Relaxed structures from a DFT study of Si on Hf's site in a stack of monoclinic HfO2(010) between W(110) electrodes

They can include metastable forms and reference structures, such as a clean host or a free molecule. Learned potentials proposed many of the starting structures, and made any amorphous part.

A periodic cell (Hf55O112SiW75), relaxed in r2SCAN:
243
Lattice="10.59 0 0 -1.6816 10.0883 0 0.0803 -0.7164 30.0287" pbc="T T T"
W 0.252 0.736 0.024
W 5.799 4.902 0.045
W 0.971 8.874 0.036
W 5.565 2.258 0.119
W 0.768 6.179 0.091
W 6.188 7.562 0.068
W 3.25 4.26 0.197
W 8.623 5.513 0.233
W 3.359 6.894 0.155
W 4.125 0.487 2.224
W 6.853 1.161 2.195
W 9.561 1.838 2.205
W 1.682 2.501 2.248
W 4.917 8.579 2.233
W 7.644 9.241 2.236
W -0.253 9.903 2.22
W 4.391 3.181 2.28
W 7.098 3.854 2.291
W 9.829 4.515 2.263
W 1.934 5.185 2.301
W 4.689 5.877 2.319
W 7.378 6.571 2.262
W -0.499 7.236 2.303
W 2.202 7.896 2.29
W 8.083 0.164 4.462
W 0.202 0.837 4.488
W 2.91 1.505 4.485
W 5.619 2.167 4.499
W 8.341 2.848 4.469
W 0.463 3.517 4.516
W 3.167 4.197 4.535
W 5.882 4.875 4.501
W 8.6 5.543 4.523
W 0.709 6.229 4.52
W 3.419 6.896 4.527
W 6.15 7.571 4.489
W 8.851 8.24 4.491
W 0.962 8.926 4.516
W 3.676 9.581 4.485
W 6.838 1.178 6.669
W 9.58 1.827 6.706
W 7.107 3.86 6.739
W -0.751 4.554 6.742
W 4.658 5.897 6.729
W 7.379 6.548 6.732
W 4.912 8.589 6.719
W 7.61 9.234 6.724
W -0.245 9.909 6.744
W 4.12 0.501 6.771
W 1.661 2.524 6.785
W 4.385 3.191 6.758
W 1.914 5.201 6.77
W -0.519 7.225 6.778
W 2.178 7.897 6.769
W 8.365 2.871 8.751
W 0.129 0.79 8.943
W 3.19 4.281 8.889
W 5.93 4.91 8.926
W 3.3 6.946 8.862
W 6.062 7.553 8.928
W 8.789 8.247 8.935
W 3.702 9.687 8.904
W 8.034 0.178 8.969
W 2.876 1.483 8.999
W 5.638 2.132 9.027
W 0.588 6.2 9.006
W 0.49 3.535 9.14
W 8.55 5.527 9.097
W 0.913 8.963 9.11
O 2.26 3.091 10.33
O 2.743 8.487 10.382
O -0.035 1.992 10.62
O 4.473 4.802 10.56
O 8.178 0.098 10.946
O 5.557 7.639 10.934
O 0.557 7.69 10.859
O 5.942 2.573 11.062
Hf 7.402 8.464 11.44
Hf 3.948 2.907 11.549
Hf 7.868 3.5 11.51
Hf 6.401 0.578 11.802
Hf 0.974 0.774 11.852
Hf 0.166 5.81 11.919
Si 1.858 8.382 11.888
Hf 5.489 5.909 11.98
O 2.633 1.711 12.607
O 1.991 6.88 12.572
O 7.865 1.856 12.688
O 7.216 6.846 12.68
O 3.108 9.357 12.725
O 9.274 4.432 12.784
O 0.693 9.248 12.884
O 8.578 9.495 12.886
O 4.043 4.359 13.029
O 6.647 4.423 13.01
O 1.271 4.554 13.095
O 5.18 1.815 13.225
O 5.782 9.452 13.201
O 0.049 1.811 13.375
O -0.76 6.859 13.358
O 4.525 6.809 13.472
Hf 3.641 0.659 14.046
Hf 8.913 0.737 14.064
Hf 2.788 5.712 14.087
Hf 8.123 5.74 14.078
Hf 0.112 3.507 14.48
Hf 5.38 3.497 14.542
Hf -0.758 8.542 14.498
Hf 4.564 8.522 14.566
O 3.655 2.415 15.177
O 8.933 2.472 15.155
O 2.769 7.489 15.165
O 8.131 7.5 15.175
O 2.331 -0.174 15.474
O 6.82 4.87 15.536
O 5.006 -0.153 15.561
O 7.677 -0.144 15.632
O 10.297 -0.148 15.599
O 1.551 4.879 15.597
O 4.181 4.865 15.643
O 9.486 4.894 15.585
O 6.3 2.409 15.967
O 0.995 2.453 15.986
O 0.14 7.489 16
O 5.46 7.489 16.025
Hf 2.742 3.48 16.679
Hf 8.031 3.488 16.666
Hf 1.873 8.529 16.665
Hf 7.207 8.55 16.681
Hf 0.969 0.724 17.104
Hf 6.292 0.698 17.113
Hf 0.156 5.745 17.108
Hf 5.445 5.753 17.136
O 2.721 1.739 17.748
O 8.014 1.761 17.765
O 1.889 6.807 17.765
O 7.193 6.79 17.759
O 9.305 4.372 18.125
O 3.169 9.414 18.116
O 8.47 9.419 18.137
O 6.65 4.348 18.199
O 1.364 4.362 18.239
O 4.004 4.372 18.161
O 0.513 9.408 18.195
O 5.821 9.4 18.238
O 0.076 1.769 18.598
O 5.372 1.762 18.599
O -0.738 6.789 18.615
O 4.532 6.8 18.616
Hf 3.63 0.719 19.267
Hf 8.917 0.715 19.279
Hf 8.083 5.747 19.269
Hf 2.78 5.759 19.284
Hf 0.066 3.503 19.718
Hf 5.357 3.499 19.707
Hf -0.752 8.528 19.703
Hf 4.532 8.549 19.718
O 3.6 2.466 20.338
O 8.901 2.465 20.341
O 8.088 7.495 20.329
O 2.781 7.499 20.375
O 2.346 -0.163 20.721
O 7.629 -0.148 20.731
O 6.777 4.885 20.698
O 4.985 -0.15 20.828
O 10.285 -0.156 20.808
O 1.493 4.906 20.753
O 4.133 4.878 20.866
O 9.429 4.886 20.853
O 6.249 2.437 21.192
O 0.968 2.46 21.199
O 0.142 7.497 21.226
O 5.438 7.483 21.18
Hf 7.177 8.539 21.842
Hf 2.695 3.511 21.888
Hf 7.968 3.508 21.861
Hf 1.879 8.562 21.882
Hf 0.984 0.708 22.291
Hf 6.24 0.738 22.333
Hf 0.139 5.755 22.336
Hf 5.388 5.778 22.333
O 8.006 1.748 22.93
O 2.737 1.762 22.911
O 7.179 6.785 22.917
O 1.884 6.851 23.036
O 6.569 4.336 23.308
O 5.804 9.345 23.305
O 8.492 9.374 23.331
O 9.253 4.333 23.391
O 1.326 4.364 23.426
O 3.925 4.415 23.435
O 0.516 9.424 23.397
O 3.16 9.435 23.364
O 0.111 1.747 23.789
O 4.486 6.824 23.843
O 5.357 1.826 23.858
O -0.672 6.757 23.869
Hf 8.899 0.646 24.375
Hf 8.037 5.737 24.414
Hf 3.577 0.773 24.506
Hf 2.725 5.778 24.525
Hf -0.038 3.442 24.938
Hf -0.683 8.567 24.946
Hf 4.541 8.627 24.894
Hf 5.259 3.559 24.958
O 8.225 7.433 25.469
O 7.407 0.063 25.644
O 9.028 2.231 25.615
O 3.464 2.516 25.617
O 6.663 4.941 25.695
O 2.386 -0.157 25.895
O 4.939 -0.074 25.933
O 1.31 4.927 25.919
O 3.028 7.38 25.94
O 10.174 -0.296 26.106
O 9.203 4.745 26.224
O 3.95 4.918 26.238
O 5.722 7.567 26.309
O 0.421 7.548 26.422
O 0.828 2.422 26.516
O 6.107 2.632 26.59
Hf 2.456 3.571 27.093
Hf 1.933 8.839 27.14
Hf 7.43 8.235 27.167
Hf 6.38 0.725 27.397
Hf 9.944 1.294 27.445
Hf 7.448 4.024 27.353
Hf -0.161 5.901 27.419
Hf 4.487 6.532 27.534
O 8.201 2.187 27.945
O 8.764 6.956 27.942
O 3.966 8.7 27.912
O 8.199 -0.212 27.96
O 6.148 5.407 28.27
O 4.521 0.874 28.448
O 0.743 4.296 28.375
O 2.382 2.403 28.798
W 3.025 0.721 29.917
W 8.962 7.45 29.916
W 3.748 8.72 29.917
W 8.176 -0.588 29.961
W 8.399 2.236 29.984
W 0.557 2.734 29.977

A periodic cell (Hf55O112SiW75), relaxed in r2SCAN:
243
Lattice="10.59 0 0 -1.6816 10.0883 0 0.0803 -0.7164 30.0287" pbc="T T T"
W 5.755 4.872 0.013
W 6.133 7.546 0.039
W 5.55 2.232 0.097
W 8.523 5.525 0.149
W 0.767 6.157 0.061
W 3.331 6.86 0.108
W 3.215 4.226 0.175
W 4.109 0.45 2.188
W 6.835 1.127 2.175
W 9.545 1.804 2.169
W 1.66 2.459 2.206
W 9.81 4.477 2.221
W 7.351 6.517 2.238
W -0.53 7.187 2.25
W 2.185 7.867 2.249
W 4.897 8.543 2.208
W 7.622 9.204 2.203
W -0.267 9.873 2.186
W 4.37 3.145 2.252
W 7.089 3.825 2.253
W 1.907 5.151 2.265
W 4.666 5.842 2.291
W 8.07 0.126 4.437
W 8.325 2.802 4.442
W 0.187 0.792 4.458
W 2.895 1.464 4.452
W 5.613 2.128 4.463
W 0.438 3.47 4.465
W 3.155 4.149 4.499
W 5.875 4.831 4.47
W 8.58 5.498 4.482
W 0.7 6.183 4.477
W 3.406 6.852 4.481
W 6.136 7.536 4.473
W 8.833 8.191 4.454
W 0.944 8.874 4.471
W 3.664 9.539 4.457
W 4.123 0.458 6.724
W 6.816 1.126 6.66
W 9.57 1.778 6.681
W 1.652 2.459 6.749
W 4.39 3.145 6.721
W 7.106 3.816 6.719
W -0.757 4.487 6.7
W 1.905 5.136 6.7
W 4.658 5.858 6.69
W 7.375 6.508 6.708
W -0.545 7.165 6.724
W 2.169 7.86 6.71
W 4.913 8.548 6.69
W 7.608 9.191 6.72
W -0.279 9.851 6.695
W 8.362 2.812 8.735
W 3.375 6.852 8.729
W 3.201 4.214 8.841
W 7.982 0.133 8.921
W 2.816 1.47 8.908
W 5.923 4.868 8.916
W 0.65 6.141 8.911
W 6.101 7.523 8.937
W 8.837 8.134 8.937
W 0.992 8.825 8.943
W 3.621 9.623 8.937
W 0.157 0.765 8.955
W 5.606 2.088 9.009
W 0.452 3.504 9.097
W 8.57 5.459 9.127
O 2.265 3.038 10.286
O -0.089 2.058 10.619
O 4.423 4.849 10.556
O 2.215 8.934 10.641
O -1.487 9.386 10.62
O 8.182 0.111 10.915
O 5.584 7.621 10.923
O 5.958 2.618 11.057
Hf 3.955 2.94 11.508
Hf 7.884 3.566 11.495
Hf 7.388 8.511 11.535
Hf 6.448 0.652 11.799
Hf 0.907 0.845 11.868
Hf 0.073 5.749 11.875
Hf 5.467 5.918 11.992
Si 1.96 8.57 12.179
O 1.841 6.98 12.479
O 2.667 1.7 12.562
O 7.901 1.893 12.682
O 7.114 6.926 12.807
O 9.273 4.432 12.854
O 0.667 9.295 12.935
O 3.185 9.405 12.936
O 4.034 4.398 13.031
O 6.652 4.463 13.015
O 1.26 4.601 13.075
O 8.527 9.554 13.055
O 5.807 9.476 13.188
O 5.195 1.877 13.255
O -0.822 6.943 13.255
O 0.056 1.868 13.412
O 4.432 6.883 13.408
Hf 3.635 0.79 14.129
Hf 8.904 0.786 14.111
Hf 2.755 5.767 14.056
Hf 8.116 5.785 14.095
Hf 0.106 3.564 14.509
Hf 5.385 3.564 14.549
Hf -0.785 8.581 14.528
Hf 4.567 8.573 14.578
O 2.75 7.54 15.145
O 3.645 2.492 15.199
O 8.94 2.526 15.193
O 8.162 7.514 15.239
O 2.325 -0.121 15.502
O 5.005 -0.108 15.608
O 7.667 -0.11 15.64
O 1.545 4.928 15.586
O 4.163 4.933 15.638
O 6.816 4.914 15.55
O 9.484 4.954 15.608
O 10.289 -0.11 15.667
O 0.996 2.504 16.013
O 6.29 2.457 15.983
O 0.161 7.521 15.998
O 5.469 7.514 16.019
Hf 8.027 3.531 16.695
Hf 2.727 3.551 16.713
Hf 1.877 8.573 16.68
Hf 7.207 8.587 16.715
Hf 6.291 0.743 17.14
Hf 0.973 0.768 17.133
Hf 0.154 5.795 17.125
Hf 5.442 5.795 17.15
O 2.734 1.79 17.762
O 8.017 1.8 17.786
O 1.897 6.849 17.78
O 7.182 6.833 17.796
O 9.309 4.41 18.144
O 3.176 9.45 18.145
O 1.367 4.409 18.247
O 4.009 4.418 18.173
O 6.651 4.391 18.22
O 0.52 9.449 18.209
O 8.471 9.449 18.179
O 5.824 9.44 18.25
O 0.081 1.806 18.619
O 5.378 1.805 18.618
O -0.741 6.835 18.617
O 4.534 6.847 18.624
Hf 8.924 0.75 19.303
Hf 3.641 0.759 19.283
Hf 2.792 5.806 19.307
Hf 8.091 5.779 19.291
Hf 0.078 3.538 19.742
Hf 5.366 3.54 19.734
Hf -0.741 8.565 19.724
Hf 4.549 8.584 19.747
O 3.615 2.504 20.354
O 8.916 2.498 20.362
O 2.809 7.531 20.407
O 8.119 7.509 20.375
O 2.363 -0.133 20.733
O 7.646 -0.126 20.747
O 6.796 4.92 20.728
O 4.999 -0.112 20.846
O 10.295 -0.129 20.834
O 1.505 4.94 20.763
O 4.149 4.918 20.881
O 9.445 4.921 20.864
O 0.988 2.486 21.203
O 6.262 2.471 21.204
O 0.172 7.526 21.223
O 5.474 7.495 21.189
Hf 2.707 3.547 21.904
Hf 7.983 3.537 21.883
Hf 1.894 8.599 21.907
Hf 7.194 8.554 21.867
Hf 1.005 0.726 22.303
Hf 6.248 0.777 22.358
Hf 0.149 5.796 22.353
Hf 5.413 5.804 22.37
O 2.745 1.798 22.925
O 8.014 1.774 22.943
O 7.175 6.846 23.034
O 1.879 6.889 23.064
O 6.6 4.364 23.339
O 5.814 9.366 23.306
O 1.339 4.394 23.428
O 9.272 4.369 23.393
O 3.945 4.451 23.439
O 8.511 9.354 23.364
O 0.538 9.457 23.418
O 3.18 9.468 23.38
O 0.106 1.75 23.765
O -0.706 6.831 23.842
O 4.491 6.862 23.845
O 5.355 1.871 23.863
Hf 8.909 0.634 24.367
Hf 3.591 0.812 24.519
Hf 8.099 5.747 24.459
Hf 2.748 5.807 24.536
Hf -0.007 3.434 24.942
Hf 4.564 8.661 24.912
Hf 5.281 3.596 24.995
Hf -0.65 8.602 25.009
O 7.38 0.139 25.619
O 9.079 2.181 25.621
O 3.477 2.551 25.635
O 6.69 4.996 25.724
O 2.388 -0.115 25.911
O 4.95 -0.031 25.932
O 1.321 4.952 25.916
O 8.564 7.206 25.863
O 3.084 7.415 25.945
O 10.134 -0.383 26.087
O 9.265 4.645 26.138
O 3.961 4.948 26.218
O 5.834 7.608 26.3
O 0.517 7.584 26.434
O 0.852 2.412 26.51
O 6.138 2.673 26.593
Hf 2.448 3.603 27.096
Hf 1.979 8.905 27.168
Hf -0.193 5.948 27.347
Hf 6.419 0.754 27.389
Hf 9.933 1.249 27.395
Hf 7.5 4.087 27.371
Hf 7.503 8.087 27.365
Hf 4.513 6.581 27.499
O 8.242 -0.277 27.917
O 8.206 2.177 27.918
O 4.005 8.732 27.892
O 8.521 6.039 28.22
O 0.645 4.328 28.338
O 6.004 5.282 28.263
O 4.509 0.861 28.419
O 2.343 2.398 28.771
W 3.007 0.695 29.882
W 3.732 8.694 29.905
W 8.164 -0.605 29.951
W 0.322 -0.016 29.989
W 8.374 2.195 29.956
W 0.527 2.703 29.96
W 8.952 7.438 29.983
W 1.027 8.141 29.99
